Relaxed structures: P-6m2 NbN(10-12) on Fm-3m CsF(100)

2 cells of NbN(10-12) on 2 of CsF(100), with [1-210] along [001]; the film is strained by +1.6% and +0.9% in the plane and −0.5% along its normal. The learned potential PET-MAD placed the film on the substrate, for up to three pairs of terminations. DFT then relaxed up to 6 Å on each side of the interface, with the rest of the substrate held and the rest of the film rigid, and the same atoms of each slab alone.

The interface (14 Cs, 14 F, 20 N and 20 Nb atoms), relaxed in r2SCAN+rVV10:
68
Lattice="4.2077 4.2077 0 -4.2077 4.2077 0 0 0 46.08" pbc="T T F"
Cs -0.002 4.209 6.928
Cs 4.205 4.209 6.928
F 2.099 2.104 7.039
F 2.099 6.312 7.039
F -0.001 0.008 9.872
Cs -2.097 2.112 9.942
Cs 2.111 2.112 9.942
F -0.001 4.216 9.872
Cs 0 0 12.931
F -2.104 2.104 12.931
F 2.104 2.104 12.931
Cs 0 4.208 12.931
F 0 0 15.906
Cs -2.104 2.104 15.906
Cs 2.104 2.104 15.906
F 0 4.208 15.906
Cs 0 0 18.882
F -2.104 2.104 18.882
F 2.104 2.104 18.882
Cs 0 4.208 18.882
F -0.026 4.271 21.737
Cs 2.05 2.191 21.843
Cs -2.006 2.051 21.943
F -4.103 4.135 21.916
Cs -0.318 4.643 24.639
F -1.622 1.86 25.117
Cs -3.879 3.981 25.12
F 1.667 2.805 25.333
Nb -1.345 1.628 27.287
Nb 1.004 3.458 27.339
N 0.859 1.471 28.141
N 3.006 3.602 28.137
Nb -1.774 4.17 28.487
Nb 0.301 6.246 28.487
N -1.786 2.051 29.321
N 0.333 4.139 29.314
Nb -0.227 0.489 29.733
Nb 1.886 2.586 29.764
N -2.332 4.695 30.58
N -0.222 6.803 30.579
Nb -0.769 3.141 30.985
Nb 1.332 5.241 30.984
N -0.786 1.051 31.81
N 1.317 3.155 31.818
Nb -3.416 3.681 32.239
Nb -1.311 5.783 32.244
N -1.328 3.696 33.064
N 0.776 5.8 33.064
Nb 0.243 2.125 33.48
Nb 2.347 4.229 33.48
N -3.988 4.252 34.28
N -1.884 6.356 34.28
Nb -2.396 2.661 34.739
Nb -0.292 4.764 34.739
N -0.32 2.688 35.59
N 1.784 4.792 35.59
Nb -2.966 5.335 35.943
Nb -0.862 7.439 35.943
N -2.984 3.247 36.701
N -0.88 5.351 36.701
Nb -1.353 1.623 37.338
Nb 0.751 3.727 37.338
N 0.711 1.661 37.935
N 2.815 3.764 37.935
Nb -1.994 4.366 38.416
Nb 0.109 6.47 38.416
N -2.331 2.598 39.139
N -0.227 4.701 39.139

The strained slab of P-6m2 NbN(10-12) alone (20 N and 20 Nb atoms), relaxed in r2SCAN+rVV10:
40
Lattice="4.2077 4.2077 0 -4.2077 4.2077 0 0 0 25.6" pbc="T T F"
Nb -1.212 1.486 6.915
Nb 0.892 3.59 6.915
N 0.873 1.505 7.728
N 2.977 3.608 7.728
Nb -1.774 4.152 8.001
Nb 0.33 6.256 8.001
N -1.763 2.038 8.863
N 0.34 4.141 8.863
Nb -0.199 0.473 9.304
Nb 1.905 2.577 9.304
N -2.305 4.683 10.12
N -0.201 6.787 10.12
Nb -0.759 3.136 10.53
Nb 1.345 5.24 10.53
N -0.77 1.044 11.365
N 1.334 3.147 11.365
Nb -3.397 3.671 11.787
Nb -1.293 5.775 11.787
N -1.31 3.688 12.61
N 0.794 5.792 12.61
Nb 0.261 2.117 13.026
Nb 2.365 4.221 13.026
N -3.97 4.244 13.826
N -1.866 6.348 13.826
Nb -2.379 2.652 14.285
Nb -0.275 4.756 14.285
N -0.302 2.68 15.136
N 1.802 4.784 15.136
Nb -2.949 5.326 15.489
Nb -0.845 7.43 15.489
N -2.966 3.239 16.247
N -0.862 5.343 16.247
Nb -1.336 1.615 16.884
Nb 0.768 3.719 16.884
N 0.729 1.652 17.481
N 2.833 3.756 17.481
Nb -1.977 4.357 17.962
Nb 0.127 6.461 17.962
N -2.314 2.589 18.685
N -0.21 4.693 18.685

The interface (14 Cs, 14 F, 20 N and 20 Nb atoms), relaxed in r2SCAN+rVV10:
68
Lattice="4.2077 4.2077 0 -4.2077 4.2077 0 0 0 46.08" pbc="T T F"
Cs -0.002 4.209 6.927
Cs 4.205 4.209 6.927
F 2.099 2.104 7.038
F 2.099 6.312 7.038
F -0.001 0.008 9.871
Cs -2.097 2.112 9.941
Cs 2.111 2.112 9.941
F -0.001 4.216 9.871
Cs 0 0 12.93
F -2.104 2.104 12.93
F 2.104 2.104 12.93
Cs 0 4.208 12.93
F 0 0 15.905
Cs -2.104 2.104 15.905
Cs 2.104 2.104 15.905
F 0 4.208 15.905
Cs 0 0 18.88
F -2.104 2.104 18.88
F 2.104 2.104 18.88
Cs 0 4.208 18.88
Cs -2.064 2.075 21.827
F -0.086 4.302 21.835
Cs 2.028 2.195 21.853
F -4.135 4.152 21.879
F 1.777 2.503 24.59
Cs -0.298 4.573 24.81
Cs -4.029 4.099 25.367
F -1.658 1.746 26.393
N -2.088 4.253 27.704
N 0.042 6.383 27.704
Nb -0.701 2.931 28.059
Nb 1.364 4.998 28.059
N -0.757 0.845 28.935
N 1.296 2.999 28.958
Nb -3.404 3.492 29.149
Nb -1.257 5.553 29.152
N -1.272 3.484 30.078
N 0.812 5.568 30.078
Nb 0.286 1.914 30.494
Nb 2.382 4.01 30.494
N -3.929 4.017 31.315
N -1.829 6.125 31.313
Nb -2.381 2.469 31.71
Nb -0.276 4.572 31.72
N -0.286 2.477 32.56
N 1.819 4.582 32.56
Nb -2.919 5.111 32.965
Nb -0.815 7.215 32.965
N -2.932 3.02 33.795
N -0.828 5.124 33.795
Nb -1.367 1.455 34.208
Nb 0.737 3.559 34.208
N 0.722 1.47 35.023
N 2.826 3.574 35.023
Nb -1.899 4.09 35.476
Nb 0.205 6.194 35.476
N -1.931 2.018 36.304
N 0.173 4.122 36.304
Nb -0.348 0.437 36.691
Nb 1.756 2.541 36.691
N -2.465 4.655 37.508
N -0.361 6.759 37.508
Nb -0.869 3.063 38.031
Nb 1.234 5.167 38.031
N -0.918 1.009 38.676
N 1.186 3.113 38.676
Nb -3.717 3.81 39.138
Nb -1.613 5.914 39.138

The strained slab of P-6m2 NbN(10-12) alone (20 N and 20 Nb atoms), relaxed in r2SCAN+rVV10:
40
Lattice="4.2077 4.2077 0 -4.2077 4.2077 0 0 0 25.6" pbc="T T F"
N -2.031 4.227 7.078
N 0.073 6.331 7.078
Nb -0.725 2.921 7.412
Nb 1.379 5.025 7.412
N -0.759 0.851 8.322
N 1.345 2.955 8.322
Nb -3.4 3.492 8.525
Nb -1.296 5.596 8.525
N -1.283 3.479 9.451
N 0.821 5.583 9.451
Nb 0.283 1.913 9.865
Nb 2.387 4.016 9.865
N -3.928 4.021 10.682
N -1.825 6.125 10.682
Nb -2.379 2.472 11.082
Nb -0.275 4.576 11.082
N -0.283 2.48 11.932
N 1.821 4.583 11.932
Nb -2.917 5.113 12.335
Nb -0.813 7.217 12.335
N -2.93 3.023 13.165
N -0.827 5.127 13.165
Nb -1.365 1.457 13.578
Nb 0.739 3.561 13.578
N 0.724 1.472 14.393
N 2.828 3.576 14.393
Nb -1.897 4.093 14.846
Nb 0.207 6.197 14.846
N -1.929 2.02 15.674
N 0.174 4.124 15.674
Nb -0.346 0.439 16.061
Nb 1.758 2.543 16.061
N -2.463 4.658 16.878
N -0.359 6.761 16.878
Nb -0.868 3.066 17.401
Nb 1.236 5.17 17.401
N -0.916 1.011 18.046
N 1.187 3.115 18.046
Nb -3.715 3.812 18.508
Nb -1.611 5.916 18.508
